Relaxed crystal structures

LiBi2Te4 (R-3m), relaxed in r2SCAN:
{"group": "R-3m", "cell": {"a": 4.325, "c": 41.585}, "sites": [["Li", "3a", 0, 0, 0], ["Bi", "6c", 0, 0, 0.421], ["Te", "6c", 0, 0, 0.1309], ["Te", "6c", 0, 0, 0.2934]]}

Na2Bi3Te6 (R-3m), relaxed in r2SCAN:
{"group": "R-3m", "cell": {"a": 4.409, "c": 65.94}, "sites": [["Bi", "3a", 0, 0, 0], ["Te", "6c", 0, 0, 0.3612], ["Na", "6c", 0, 0, 0.7255], ["Te", "6c", 0, 0, 0.089], ["Bi", "6c", 0, 0, 0.4516], ["Te", "6c", 0, 0, 0.8117]]}

NaBi2Te4 (R-3m), relaxed in r2SCAN:
{"group": "R-3m", "cell": {"a": 4.366, "c": 43.141}, "sites": [["Na", "3a", 0, 0, 0], ["Bi", "6c", 0, 0, 0.4254], ["Te", "6c", 0, 0, 0.1335], ["Te", "6c", 0, 0, 0.2864]]}

Na3Bi4Te8 (P-3m1), relaxed in r2SCAN:
{"group": "P-3m1", "cell": {"a": 4.428, "c": 29.598}, "sites": [["Na", "1a", 0, 0, 0], ["Te", "2d", "1/3", "2/3", 0.0678], ["Bi", "2d", "2/3", "1/3", 0.1297], ["Te", "2c", 0, 0, 0.1914], ["Na", "2d", "1/3", "2/3", 0.26], ["Te", "2d", "2/3", "1/3", 0.3269], ["Bi", "2c", 0, 0, 0.392], ["Te", "2d", "1/3", "2/3", 0.4514]]}

K3Bi4Te8 (P-3m1), relaxed in r2SCAN:
{"group": "P-3m1", "cell": {"a": 4.498, "c": 31.494}, "sites": [["K", "1a", 0, 0, 0], ["Te", "2d", "1/3", "2/3", 0.0759], ["Bi", "2d", "2/3", "1/3", 0.1327], ["Te", "2c", 0, 0, 0.1895], ["K", "2d", "1/3", "2/3", 0.2654], ["Te", "2d", "2/3", "1/3", 0.3419], ["Bi", "2c", 0, 0, 0.4016], ["Te", "2d", "1/3", "2/3", 0.4566]]}

Cs4Bi5Te10 (R-3m), relaxed in r2SCAN:
{"group": "R-3m", "cell": {"a": 4.577, "c": 126.96}, "sites": [["Bi", "3a", 0, 0, 0], ["Te", "6c", 0, 0, 0.6805], ["Cs", "6c", 0, 0, 0.3689], ["Te", "6c", 0, 0, 0.0573], ["Bi", "6c", 0, 0, 0.7378], ["Te", "6c", 0, 0, 0.4182], ["Cs", "6c", 0, 0, 0.1067], ["Te", "6c", 0, 0, 0.7953], ["Bi", "6c", 0, 0, 0.4764], ["Te", "6c", 0, 0, 0.1563]]}

Rb4Bi5Te10 (R-3m), relaxed in r2SCAN:
{"group": "R-3m", "cell": {"a": 4.551, "c": 122.448}, "sites": [["Bi", "3a", 0, 0, 0], ["Te", "6c", 0, 0, 0.6811], ["Rb", "6c", 0, 0, 0.3686], ["Te", "6c", 0, 0, 0.0561], ["Bi", "6c", 0, 0, 0.7372], ["Te", "6c", 0, 0, 0.4183], ["Rb", "6c", 0, 0, 0.1058], ["Te", "6c", 0, 0, 0.7935], ["Bi", "6c", 0, 0, 0.4753], ["Te", "6c", 0, 0, 0.1559]]}

KBi2Te4 (R-3m), relaxed in r2SCAN:
{"group": "R-3m", "cell": {"a": 4.41, "c": 45.224}, "sites": [["K", "3a", 0, 0, 0], ["Bi", "6c", 0, 0, 0.4297], ["Te", "6c", 0, 0, 0.1355], ["Te", "6c", 0, 0, 0.2794]]}

K3Bi4Te8 (R-3m), relaxed in r2SCAN:
{"group": "R-3m", "cell": {"a": 8.923, "c": 25.473}, "sites": [["K", "9e", 0.5, 0, 0], ["Bi", "3b", 0, 0, 0.5], ["Bi", "9d", 0.5, 0, 0.5], ["Te", "6c", 0, 0, 0.2377], ["Te", "18h", 0.5003, 0.4997, 0.2374]]}

K3Bi4Te8 (R-3m), relaxed in r2SCAN:
{"group": "R-3m", "cell": {"a": 9.397, "c": 22.515}, "sites": [["K", "9d", 0.5, 0, 0.5], ["Bi", "3b", 0, 0, 0.5], ["Bi", "9e", 0.5, 0, 0], ["Te", "6c", 0, 0, 0.2598], ["Te", "18h", 0.1799, 0.8201, 0.08]]}
